Relaxed surfaces of ScZrOs2 (Fm-3m)

Miller indices refer to the conventional cell with roughly a = 6.5 Å. A slab's termination, or an adsorbate's site, needn't be the most stable one. Unless it was free, the lattice is the bulk crystal's, which may come from another functional.

A (110) slab (8 Os, 4 Sc and 4 Zr atoms), relaxed in r2SCAN:
16
Lattice="4.5752 0 0 0 6.4703 0 0 0 21.8628" pbc="T T F"
Sc 0 0 7.44
Os 2.288 1.635 7.61
Zr 0 3.235 7.561
Os 2.288 4.835 7.61
Zr 2.288 0 9.759
Os 0 1.626 9.783
Sc 2.288 3.235 9.804
Os 0 4.845 9.783
Sc 0 0 12.058
Os 2.288 1.61 12.08
Zr 0 3.235 12.103
Os 2.288 4.861 12.08
Zr 2.288 0 14.302
Os 0 1.6 14.253
Os 0 4.871 14.253
Sc 2.288 3.235 14.423

A (110) slab with CO added as an adsorbate (1 C, 1 O, 16 Os, 8 Sc and 8 Zr atoms), relaxed in r2SCAN with the first 16 atoms held:
34
Lattice="4.5752 6.4703 0 -4.5752 6.4703 0 0 0 21.8628" pbc="T T F"
Sc 0 0 6.19
Sc 0 6.47 6.19
Zr 0 3.235 6.311
Zr 0 9.705 6.311
Os -2.288 4.835 6.36
Os 2.288 4.835 6.36
Os -2.288 8.106 6.36
Os 2.288 8.106 6.36
Os 0 1.626 8.533
Os 0 4.845 8.533
Zr -2.288 6.47 8.509
Zr 2.288 6.47 8.509
Os 0 8.096 8.533
Os 0 11.315 8.533
Sc -2.288 3.235 8.554
Sc 2.288 3.235 8.554
Zr 0.006 3.239 10.813
Sc -0.016 6.488 10.782
Os -2.308 8.081 10.846
Sc 0.004 12.915 10.763
Os -2.276 4.858 10.85
Os 2.27 4.863 10.865
Os 2.298 8.075 10.858
Zr -0.008 9.708 10.859
Os -0.118 4.816 13.02
Os -0.019 8.02 12.988
Os -0.008 11.478 12.98
Os -0.02 1.648 13.072
Zr -2.305 6.504 13.095
Zr 2.248 6.501 13.072
Sc 2.202 9.717 13.219
Sc -2.161 9.735 13.301
C 0.145 3.192 14.218
O 1.042 3.835 14.9

A (110) slab with CO added as an adsorbate (1 C, 1 O, 16 Os, 8 Sc and 8 Zr atoms), relaxed in r2SCAN with the first 16 atoms held:
34
Lattice="4.5752 6.4703 0 -4.5752 6.4703 0 0 0 21.8628" pbc="T T F"
Sc 0 0 6.19
Sc 0 6.47 6.19
Zr 0 3.235 6.311
Zr 0 9.705 6.311
Os -2.288 4.835 6.36
Os 2.288 4.835 6.36
Os -2.288 8.106 6.36
Os 2.288 8.106 6.36
Os 0 1.626 8.533
Os 0 4.845 8.533
Zr -2.288 6.47 8.509
Zr 2.288 6.47 8.509
Os 0 8.096 8.533
Os 0 11.315 8.533
Sc -2.288 3.235 8.554
Sc 2.288 3.235 8.554
Zr 0.003 3.209 10.831
Sc 0.007 6.501 10.788
Os -2.287 8.084 10.832
Os 2.29 8.086 10.83
Sc -0.002 12.936 10.803
Os -2.26 4.865 10.852
Os 2.255 4.866 10.86
Zr 0 9.712 10.854
Os 0.017 1.568 12.982
Os 0.027 8.106 12.989
Os 0.024 11.367 12.987
Os 0.042 4.862 13.116
Zr -2.272 6.478 13.055
Zr 2.285 6.474 13.083
Sc -2.277 3.25 13.184
Sc 2.293 3.254 13.197
C -0.361 4.678 14.924
O -0.588 4.539 16.063

A (110) slab (16 Os, 8 Sc and 8 Zr atoms), relaxed in HSE06+D4 with the first 16 atoms held:
32
Lattice="4.5752 6.4703 0 -4.5752 6.4703 0 0 0 21.8628" pbc="T T F"
Sc 0 0 6.19
Sc 0 6.47 6.19
Zr 0 3.235 6.311
Zr 0 9.705 6.311
Os -2.288 4.835 6.36
Os 2.288 4.835 6.36
Os -2.288 8.106 6.36
Os 2.288 8.106 6.36
Os 0 1.626 8.533
Os 0 4.845 8.533
Zr -2.288 6.47 8.509
Zr 2.288 6.47 8.509
Os 0 8.096 8.533
Os 0 11.315 8.533
Sc -2.288 3.235 8.554
Sc 2.288 3.235 8.554
Sc 0 0 10.77
Zr 0 3.235 10.806
Os -2.288 4.862 10.789
Os 2.288 4.862 10.789
Sc 0 6.47 10.77
Os -2.288 8.079 10.789
Os 2.288 8.079 10.789
Zr 0 9.705 10.806
Os 0 1.617 12.939
Os 0 4.854 12.939
Os 0 8.087 12.939
Os 0 11.324 12.939
Zr -2.288 6.47 12.964
Zr 2.288 6.47 12.964
Sc -2.288 3.235 13.078
Sc 2.288 3.235 13.078

A (110) slab with CO added as an adsorbate (1 C, 1 O, 16 Os, 8 Sc and 8 Zr atoms), relaxed in HSE06+D4 with the first 16 atoms held:
34
Lattice="4.5752 6.4703 0 -4.5752 6.4703 0 0 0 21.8628" pbc="T T F"
Sc 0 0 6.19
Sc 0 6.47 6.19
Zr 0 3.235 6.311
Zr 0 9.705 6.311
Os -2.288 4.835 6.36
Os 2.288 4.835 6.36
Os -2.288 8.106 6.36
Os 2.288 8.106 6.36
Os 0 1.626 8.533
Os 0 4.845 8.533
Zr -2.288 6.47 8.509
Zr 2.288 6.47 8.509
Os 0 8.096 8.533
Os 0 11.315 8.533
Sc -2.288 3.235 8.554
Sc 2.288 3.235 8.554
Sc 0.005 6.502 10.749
Zr 0.002 3.207 10.788
Os -2.262 4.864 10.81
Os 2.259 4.864 10.816
Os -2.288 8.082 10.796
Os 2.29 8.085 10.793
Zr 0 9.711 10.812
Sc -0.002 12.935 10.763
Os 0.012 1.587 12.92
Os 0.023 8.099 12.924
Os 0.027 11.354 12.913
Os 0.032 4.869 13.04
Zr -2.279 6.465 12.983
Zr 2.283 6.466 13
Sc -2.274 3.259 13.103
Sc 2.283 3.258 13.11
C -0.294 4.733 14.864
O -0.477 4.632 16.008

A (110) slab with CO added as an adsorbate (1 C, 1 O, 16 Os, 8 Sc and 8 Zr atoms), relaxed in HSE06+D4 with the first 16 atoms held:
34
Lattice="4.5752 6.4703 0 -4.5752 6.4703 0 0 0 21.8628" pbc="T T F"
Sc 0 0 6.19
Sc 0 6.47 6.19
Zr 0 3.235 6.311
Zr 0 9.705 6.311
Os -2.288 4.835 6.36
Os 2.288 4.835 6.36
Os -2.288 8.106 6.36
Os 2.288 8.106 6.36
Os 0 1.626 8.533
Os 0 4.845 8.533
Zr -2.288 6.47 8.509
Zr 2.288 6.47 8.509
Os 0 8.096 8.533
Os 0 11.315 8.533
Sc -2.288 3.235 8.554
Sc 2.288 3.235 8.554
Sc 0.011 12.913 10.735
Zr 0.004 3.243 10.768
Os -2.274 4.86 10.806
Os 2.276 4.866 10.821
Sc -0.016 6.485 10.75
Os -2.303 8.084 10.804
Os 2.305 8.066 10.818
Zr -0.002 9.708 10.813
Os -0.013 8.029 12.919
Os 0.005 11.442 12.919
Os -0.002 1.682 13.008
Os -0.105 4.811 12.965
Zr -2.299 6.508 13.02
Zr 2.271 6.495 13
Sc 2.229 9.708 13.113
Sc -2.167 9.736 13.184
C 0.204 3.157 14.172
O 1.043 3.934 14.769
